Relaxed structures from a DFT study of the etch step (*Ge)3GeH + NH3(g) → (*Ge)2GeH(NH2) + *GeH (NH3 breaking the Ge-Ge back bond) on Ge(111), with one H on each top Ge atom

They can include metastable forms, forms that only their symmetry keeps from distorting, and reference structures, such as a clean host or a free molecule. Many lattices were held, and may come from another functional. Learned potentials proposed many of the starting structures, and made any amorphous part.

A slab (54 Ge, 21 H and 1 N atoms), relaxed in r2SCAN+rVV10 with the first 27 atoms held:
76
Lattice="11.9997 0 0 -5.9999 10.3921 0 0 0 25" pbc="T T F"
H 0 0 6
H 4 0 6
H 8 0 6
H -2 3.464 6
H 2 3.464 6
H 6 3.464 6
H -4 6.928 6
H 0 6.928 6
H 4 6.928 6
Ge 0 0 7.541
Ge 4 0 7.541
Ge 8 0 7.541
Ge -2 3.464 7.541
Ge 2 3.464 7.541
Ge 6 3.464 7.541
Ge -4 6.928 7.541
Ge 0 6.928 7.541
Ge 4 6.928 7.541
Ge 0 2.309 8.358
Ge 4 2.309 8.358
Ge 8 2.309 8.358
Ge -2 5.773 8.358
Ge 2 5.773 8.358
Ge 6 5.773 8.358
Ge -4 9.237 8.358
Ge 0 9.237 8.358
Ge 4 9.237 8.358
Ge -0.002 2.305 10.795
Ge 3.998 2.316 10.801
Ge 7.999 2.305 10.795
Ge -2.001 5.771 10.793
Ge 2.006 5.766 10.802
Ge 5.992 5.765 10.801
Ge -4 9.234 10.793
Ge -0.003 9.234 10.793
Ge 3.998 9.234 10.795
Ge 2.002 1.15 11.608
Ge 5.998 1.15 11.609
Ge 10 1.15 11.616
Ge 0 4.616 11.608
Ge 8 4.616 11.608
Ge -2 8.078 11.615
Ge 1.998 8.078 11.607
Ge 6.001 8.078 11.606
Ge 4 4.616 11.664
Ge 2 1.153 14.048
Ge 6.003 1.152 14.048
Ge 0.001 4.614 14.048
Ge 8.002 4.614 14.047
Ge 2.006 8.08 14.044
Ge 6 8.081 14.044
Ge 10.001 1.151 14.06
Ge 4.005 4.618 14.131
Ge -1.997 8.08 14.059
Ge 4.002 0.001 14.835
Ge -1.997 3.463 14.836
Ge 0.01 6.924 14.833
Ge 7.997 6.923 14.831
Ge -5.994 10.384 14.835
Ge 2 10.384 14.834
Ge 1.988 3.453 14.852
Ge 6.021 3.45 14.855
Ge 4.005 6.945 14.852
H 4.006 0.007 16.387
H 1.905 3.401 16.396
H 6.115 3.399 16.399
H -1.994 3.468 16.388
H 0.02 6.921 16.386
H 7.994 6.92 16.384
H 4.009 7.046 16.389
H -5.986 10.38 16.387
H 1.999 10.379 16.386
N 4.022 4.616 17.76
H 4.056 3.651 18.074
H 4.841 5.076 18.146
H 3.212 5.039 18.202

A slab (54 Ge, 21 H and 1 N atoms), relaxed in r2SCAN+rVV10 with the first 27 atoms held:
76
Lattice="11.9997 0 0 -5.9999 10.3921 0 0 0 25" pbc="T T F"
H 0 0 6
H 4 0 6
H 8 0 6
H -2 3.464 6
H 2 3.464 6
H 6 3.464 6
H -4 6.928 6
H 0 6.928 6
H 4 6.928 6
Ge 0 0 7.541
Ge 4 0 7.541
Ge 8 0 7.541
Ge -2 3.464 7.541
Ge 2 3.464 7.541
Ge 6 3.464 7.541
Ge -4 6.928 7.541
Ge 0 6.928 7.541
Ge 4 6.928 7.541
Ge 0 2.309 8.358
Ge 4 2.309 8.358
Ge 8 2.309 8.358
Ge -2 5.773 8.358
Ge 2 5.773 8.358
Ge 6 5.773 8.358
Ge -4 9.237 8.358
Ge 0 9.237 8.358
Ge 4 9.237 8.358
Ge -0.004 2.328 10.796
Ge 4 2.253 10.755
Ge 8.003 2.331 10.796
Ge -1.998 5.796 10.797
Ge 2.007 5.785 10.797
Ge 5.997 5.779 10.796
Ge -4.027 9.219 10.814
Ge 0.03 9.224 10.814
Ge 4.003 9.259 10.81
Ge 4.003 4.556 11.498
Ge 1.991 1.151 11.593
Ge 6.013 1.155 11.596
Ge 9.999 1.179 11.634
Ge 0.003 4.64 11.612
Ge 8.004 4.641 11.62
Ge -1.996 8.104 11.623
Ge 2.044 8.079 11.684
Ge 5.962 8.073 11.685
Ge 4.021 4.524 13.892
Ge 2.029 1.228 14.025
Ge 5.986 1.237 14.026
Ge 10.006 1.2 14.081
Ge 0.005 4.682 14.056
Ge 8.014 4.679 14.065
Ge -1.994 8.133 14.066
H 4.011 6.036 14.16
Ge 2.012 8.164 14.153
Ge 6.01 8.161 14.153
Ge 0.062 0.104 14.837
Ge 4.011 0.062 14.831
Ge 7.952 0.105 14.837
Ge -1.987 3.517 14.849
Ge 2.015 3.526 14.8
Ge 6.01 3.525 14.824
Ge -3.985 6.98 14.882
Ge 0.006 6.985 14.871
Ge 4.015 7.717 15.521
H 4.01 0.073 16.381
H 7.919 0.149 16.386
H 0.102 0.151 16.386
H -1.981 3.519 16.399
H 2.092 3.526 16.351
H 5.931 3.512 16.368
H -3.936 6.943 16.43
H -0.034 6.938 16.421
H 3.685 5.455 16.464
H 4.032 8.925 16.498
N 4.123 6.327 16.735
H 3.766 6.602 17.642

A slab (54 Ge, 21 H and 1 N atoms), relaxed in r2SCAN+rVV10 with the first 27 atoms held:
76
Lattice="11.9997 0 0 -5.9999 10.3921 0 0 0 25" pbc="T T F"
H 0 0 6
H 4 0 6
H 8 0 6
H -2 3.464 6
H 2 3.464 6
H 6 3.464 6
H -4 6.928 6
H 0 6.928 6
H 4 6.928 6
Ge 0 0 7.541
Ge 4 0 7.541
Ge 8 0 7.541
Ge -2 3.464 7.541
Ge 2 3.464 7.541
Ge 6 3.464 7.541
Ge -4 6.928 7.541
Ge 0 6.928 7.541
Ge 4 6.928 7.541
Ge 0 2.309 8.358
Ge 4 2.309 8.358
Ge 8 2.309 8.358
Ge -2 5.773 8.358
Ge 2 5.773 8.358
Ge 6 5.773 8.358
Ge -4 9.237 8.358
Ge 0 9.237 8.358
Ge 4 9.237 8.358
Ge 0.001 2.313 10.795
Ge 4.003 2.312 10.793
Ge 8 2.311 10.793
Ge -1.997 5.776 10.795
Ge 2.001 5.777 10.795
Ge 6.003 5.784 10.801
Ge -4.006 9.234 10.801
Ge 0.002 9.242 10.793
Ge 4.011 9.234 10.802
Ge 2.005 1.155 11.606
Ge 6.002 1.157 11.615
Ge 10.001 1.155 11.607
Ge 0.003 4.621 11.614
Ge 4.005 4.621 11.607
Ge 8.002 4.62 11.609
Ge -1.996 8.086 11.608
Ge 2.003 8.086 11.608
Ge 6.004 8.083 11.666
Ge 2.002 1.155 14.046
Ge 10.002 1.154 14.047
Ge 4.002 4.619 14.044
Ge 8.006 4.617 14.049
Ge -1.995 8.08 14.049
Ge 2.007 8.078 14.045
Ge 6.003 1.155 14.06
Ge 0.004 4.618 14.058
Ge 6.005 8.073 14.133
Ge 0.004 0.013 14.846
Ge -1.996 3.459 14.837
Ge 2.009 3.461 14.833
Ge 6.004 3.468 14.834
Ge 0.007 6.93 14.835
Ge -1.999 10.389 14.835
Ge 2.007 10.385 14.834
Ge -3.973 6.913 14.86
Ge 3.988 6.913 14.856
H 0.006 0.119 16.391
H 2.016 3.458 16.385
H 6.004 3.471 16.386
H 10.003 3.455 16.389
H -3.887 6.863 16.403
H 0.011 6.932 16.387
H 3.908 6.864 16.393
H -2.003 10.384 16.388
H 2.016 10.379 16.386
N 6.02 8.117 17.78
H 6.845 8.67 17.992
H 5.221 8.655 18.1
H 6.067 7.287 18.363

A slab (54 Ge, 21 H and 1 N atoms), relaxed in r2SCAN+rVV10 with the first 27 atoms held:
76
Lattice="11.9997 0 0 -5.9999 10.3921 0 0 0 25" pbc="T T F"
H 0 0 6
H 4 0 6
H 8 0 6
H -2 3.464 6
H 2 3.464 6
H 6 3.464 6
H -4 6.928 6
H 0 6.928 6
H 4 6.928 6
Ge 0 0 7.541
Ge 4 0 7.541
Ge 8 0 7.541
Ge -2 3.464 7.541
Ge 2 3.464 7.541
Ge 6 3.464 7.541
Ge -4 6.928 7.541
Ge 0 6.928 7.541
Ge 4 6.928 7.541
Ge 0 2.309 8.358
Ge 4 2.309 8.358
Ge 8 2.309 8.358
Ge -2 5.773 8.358
Ge 2 5.773 8.358
Ge 6 5.773 8.358
Ge -4 9.237 8.358
Ge 0 9.237 8.358
Ge 4 9.237 8.358
Ge 0 2.296 10.795
Ge 3.999 2.309 10.802
Ge 7.999 2.293 10.795
Ge -1.998 5.761 10.793
Ge 2.01 5.755 10.802
Ge 5.997 5.755 10.801
Ge -3.998 9.225 10.793
Ge 0 9.224 10.794
Ge 4.002 9.222 10.795
Ge 2.004 1.14 11.608
Ge 5.998 1.14 11.61
Ge 10.002 1.138 11.611
Ge 0.003 4.605 11.609
Ge 8.004 4.603 11.607
Ge -1.997 8.067 11.613
Ge 2.002 8.066 11.608
Ge 6.006 8.066 11.61
Ge 4.006 4.608 11.667
Ge 2.009 1.138 14.048
Ge 0.009 4.594 14.05
Ge 8.01 4.594 14.048
Ge 2.012 8.063 14.045
Ge 6.009 8.064 14.047
Ge 6.006 1.135 14.051
Ge 10.007 1.131 14.055
Ge 4.014 4.606 14.135
Ge -1.99 8.06 14.058
Ge 10.011 3.441 14.836
Ge 0.017 6.903 14.834
Ge 8.007 6.902 14.834
Ge -5.986 10.37 14.832
Ge -1.992 10.371 14.836
Ge 2.006 10.369 14.834
Ge 1.999 3.437 14.853
Ge 6.028 3.434 14.859
Ge 4.013 6.934 14.859
H -1.988 3.446 16.387
H 1.915 3.388 16.398
H 6.118 3.387 16.403
H 0.025 6.904 16.386
H 8.002 6.901 16.387
H 4.015 7.045 16.395
H -5.982 10.368 16.384
H -1.992 10.377 16.389
H 2.006 10.367 16.386
N 4.021 4.65 17.767
H 4.841 5.122 18.133
H 4.027 3.711 18.151
H 3.213 5.122 18.162

A slab (54 Ge, 21 H and 1 N atoms), relaxed in r2SCAN+rVV10 with the first 27 atoms held:
76
Lattice="11.9997 0 0 -5.9999 10.3921 0 0 0 25" pbc="T T F"
H 0 0 6
H 4 0 6
H 8 0 6
H -2 3.464 6
H 2 3.464 6
H 6 3.464 6
H -4 6.928 6
H 0 6.928 6
H 4 6.928 6
Ge 0 0 7.541
Ge 4 0 7.541
Ge 8 0 7.541
Ge -2 3.464 7.541
Ge 2 3.464 7.541
Ge 6 3.464 7.541
Ge -4 6.928 7.541
Ge 0 6.928 7.541
Ge 4 6.928 7.541
Ge 0 2.309 8.358
Ge 4 2.309 8.358
Ge 8 2.309 8.358
Ge -2 5.773 8.358
Ge 2 5.773 8.358
Ge 6 5.773 8.358
Ge -4 9.237 8.358
Ge 0 9.237 8.358
Ge 4 9.237 8.358
Ge 4.002 2.247 10.754
Ge -0.004 2.314 10.795
Ge 8.007 2.317 10.795
Ge -2.001 5.781 10.797
Ge 2.004 5.772 10.798
Ge 5.996 5.771 10.796
Ge -4.027 9.211 10.815
Ge 0.028 9.213 10.815
Ge 4.001 9.244 10.811
Ge 4.003 4.548 11.498
Ge 1.994 1.144 11.591
Ge 6.013 1.145 11.593
Ge 10.002 1.163 11.634
Ge 0.001 4.627 11.612
Ge 8.001 4.626 11.618
Ge -1.998 8.09 11.622
Ge 2.042 8.067 11.687
Ge 5.962 8.065 11.688
Ge 4.016 4.515 13.892
Ge 2.029 1.221 14.022
Ge 5.984 1.228 14.022
Ge 10.005 1.194 14.079
Ge -0.004 4.676 14.055
Ge 8.006 4.672 14.063
Ge -2 8.123 14.066
H 4.012 6.029 14.152
Ge 2.006 8.156 14.157
Ge 6.003 8.153 14.157
Ge 0.061 0.098 14.836
Ge 4.01 0.053 14.828
Ge 7.95 0.1 14.835
Ge -1.995 3.51 14.848
Ge 2.008 3.518 14.798
Ge 6.004 3.515 14.823
Ge -3.992 6.972 14.883
Ge 0 6.976 14.873
Ge 4.009 7.704 15.525
H 2.087 3.52 16.349
H 4.01 0.069 16.379
H 7.915 0.148 16.384
H 0.101 0.152 16.384
H -1.987 3.512 16.399
H 5.927 3.499 16.366
H -3.94 6.933 16.43
H -0.039 6.929 16.423
H 3.623 5.456 16.469
H 4.035 8.908 16.508
N 4.116 6.303 16.727
H 3.809 6.588 17.651

A slab (54 Ge, 21 H and 1 N atoms), relaxed in r2SCAN+rVV10 with the first 27 atoms held:
76
Lattice="11.9997 0 0 -5.9999 10.3921 0 0 0 25" pbc="T T F"
H 0 0 6
H 4 0 6
H 8 0 6
H -2 3.464 6
H 2 3.464 6
H 6 3.464 6
H -4 6.928 6
H 0 6.928 6
H 4 6.928 6
Ge 0 0 7.541
Ge 4 0 7.541
Ge 8 0 7.541
Ge -2 3.464 7.541
Ge 2 3.464 7.541
Ge 6 3.464 7.541
Ge -4 6.928 7.541
Ge 0 6.928 7.541
Ge 4 6.928 7.541
Ge 0 2.309 8.358
Ge 4 2.309 8.358
Ge 8 2.309 8.358
Ge -2 5.773 8.358
Ge 2 5.773 8.358
Ge 6 5.773 8.358
Ge -4 9.237 8.358
Ge 0 9.237 8.358
Ge 4 9.237 8.358
Ge 0.008 2.306 10.797
Ge 3.993 2.34 10.814
Ge 8.009 2.306 10.794
Ge -1.991 5.764 10.795
Ge 2.004 5.774 10.797
Ge 6.008 5.766 10.81
Ge -4.031 9.224 10.815
Ge 3.999 9.232 10.797
Ge -0.05 9.264 10.754
Ge 1.945 8.113 11.499
Ge 2.007 1.148 11.622
Ge 10.011 1.147 11.614
Ge 5.999 1.162 11.592
Ge 0.013 4.613 11.62
Ge 8.014 4.609 11.626
Ge -2.008 8.077 11.592
Ge 4.01 4.654 11.685
Ge 5.972 8.053 11.685
Ge 1.914 8.125 13.894
Ge 6.048 1.098 14.023
Ge -1.919 8.061 14.022
Ge 2.042 1.14 14.065
Ge 10.057 1.131 14.058
Ge 0.051 4.591 14.066
Ge 8.037 4.593 14.072
Ge 4.068 4.584 14.154
H 3.229 7.378 14.164
Ge 6.076 8.044 14.154
Ge -1.954 3.44 14.847
Ge 6.063 3.364 14.834
Ge -3.876 6.918 14.832
Ge 0.055 6.904 14.824
Ge -1.952 10.359 14.828
Ge 2.049 10.361 14.799
Ge 2.045 3.44 14.882
Ge -5.947 10.372 14.873
Ge 4.687 6.534 15.516
H 2.015 10.291 16.35
H 0.038 0.036 16.423
H 6.097 3.304 16.383
H -1.954 3.434 16.398
H 1.994 3.413 16.43
H -3.815 6.92 16.381
H 0.086 6.979 16.368
H -1.933 10.352 16.379
H 5.72 5.903 16.49
H 2.944 7.997 16.473
N 3.426 7.142 16.726
H 3.833 7.263 17.647

A slab (54 Ge, 21 H and 1 N atoms), relaxed in r2SCAN+rVV10 with the first 27 atoms held:
76
Lattice="11.9997 0 0 -5.9999 10.3921 0 0 0 25" pbc="T T F"
H 0 0 6
H 4 0 6
H 8 0 6
H -2 3.464 6
H 2 3.464 6
H 6 3.464 6
H -4 6.928 6
H 0 6.928 6
H 4 6.928 6
Ge 0 0 7.541
Ge 4 0 7.541
Ge 8 0 7.541
Ge -2 3.464 7.541
Ge 2 3.464 7.541
Ge 6 3.464 7.541
Ge -4 6.928 7.541
Ge 0 6.928 7.541
Ge 4 6.928 7.541
Ge 0 2.309 8.358
Ge 4 2.309 8.358
Ge 8 2.309 8.358
Ge -2 5.773 8.358
Ge 2 5.773 8.358
Ge 6 5.773 8.358
Ge -4 9.237 8.358
Ge 0 9.237 8.358
Ge 4 9.237 8.358
Ge -3.929 9.278 10.747
Ge -0.017 2.302 10.794
Ge 7.987 2.3 10.796
Ge 4.007 2.354 10.817
Ge -2.009 5.762 10.795
Ge 1.989 5.766 10.813
Ge 6.002 5.801 10.798
Ge 0.04 9.218 10.815
Ge 4.024 9.223 10.797
Ge 6.097 8.136 11.516
Ge 5.986 1.144 11.619
Ge 9.984 1.139 11.613
Ge 2.004 1.172 11.593
Ge -0.015 4.605 11.627
Ge 7.984 4.609 11.61
Ge -1.984 8.074 11.592
Ge 4 4.669 11.688
Ge 2.044 8.054 11.684
Ge 6.03 8.092 13.916
Ge 1.921 1.071 14.023
H 4.712 7.313 13.953
Ge -2.098 8.053 14.022
Ge 5.947 1.115 14.064
Ge 9.946 1.119 14.057
Ge -0.047 4.588 14.073
Ge 7.95 4.577 14.053
Ge 3.918 4.551 14.16
Ge 1.918 8.034 14.155
Ge 1.917 3.339 14.841
Ge 9.952 3.427 14.847
Ge -0.135 6.913 14.836
Ge 7.92 6.887 14.812
Ge 5.927 10.322 14.824
Ge -2.066 10.35 14.83
Ge 5.961 3.42 14.871
Ge 1.95 10.364 14.872
Ge 3.307 6.516 15.492
H 7.966 0.026 16.423
H 1.898 3.294 16.39
H 6.019 3.407 16.423
H 9.953 3.428 16.398
H -0.188 6.917 16.386
H 7.915 6.94 16.361
H -2.07 10.343 16.381
H 5.978 10.295 16.37
H 2.268 5.938 16.499
N 4.655 7.318 16.523
H 5.207 6.603 16.992
H 4.23 7.874 17.262
